Relaxed point defects in HfTa5C5 (C2/m)

Each is one defect in a periodic cell, named by the atoms that it adds and removes. Nearby atoms may have rearranged, and its site needn't be the most stable one. Unless it was free, the lattice is the bulk crystal's, which may come from another functional.

One Ta vacancy (C30Hf6Ta29), relaxed in r2SCAN:
65
Lattice="-2.9816 6.7561 -5.9516 -5.9633 0 -11.9032 -9.9573 0 0.0084" pbc="T T T"
Ta -17.815 4.572 -15.886
C -12.918 4.518 -15.84
Ta -14.922 4.487 -14.873
Ta -6.998 2.257 -13.883
C -16.926 4.518 -13.905
Ta -12.029 4.572 -13.859
Ta -13.903 2.247 -12.881
C -8.906 2.272 -12.907
C -13.893 4.501 -12.889
Ta -8.902 4.551 -12.824
Hf -5.98 0 -11.873
C -5.968 2.238 -11.886
Hf -10.941 2.269 -11.911
C -10.937 4.518 -11.916
Hf -5.964 4.487 -11.891
Ta -12.905 0 -10.976
C -8.025 0 -10.972
Ta -8.003 2.205 -10.978
C -12.97 2.255 -10.905
Ta -12.959 4.509 -10.912
C -8 4.484 -10.895
C -14.867 0 -9.898
Ta -9.837 0 -9.924
Ta -14.833 2.184 -9.935
C -9.936 2.238 -9.888
Ta -9.907 4.499 -9.919
C -4.963 4.485 -9.889
Ta -11.94 2.269 -8.921
Ta -6.962 4.444 -8.925
C -13.945 2.238 -7.954
C -8.961 4.485 -7.961
C -9.014 0 -7.944
Ta -4.087 0 -7.926
Ta -9.048 2.184 -7.908
Ta -4.017 4.499 -7.931
C -5.924 4.484 -6.955
Ta -10.975 0 -6.866
C -5.899 0 -6.879
Ta -5.921 2.205 -6.873
C -10.911 2.255 -6.937
Ta -10.921 4.509 -6.93
Hf -7.944 0 -5.978
C -7.955 2.238 -5.964
Hf -7.96 4.487 -5.96
C -2.99 0 -5.933
Hf -2.982 2.269 -5.939
C -2.987 4.518 -5.935
Ta -9.978 2.247 -4.961
C -9.988 4.501 -4.954
Ta -5.021 4.551 -5.026
C -10.002 0 -4.938
Ta -4.967 0 -4.901
C -5.018 2.272 -4.944
Ta -11.902 0 -3.95
Ta -6.925 2.257 -3.968
C -6.964 0 -3.938
C -1.981 2.271 -3.938
Ta -8.959 0 -2.969
Ta -3.98 2.312 -2.974
C -10.953 0 -2.001
Ta -6.016 0 -1.989
C -5.979 2.271 -2.01
C -7.916 0 -1.001
Ta -2.993 0 -1.047
C -4.97 0 -0.014
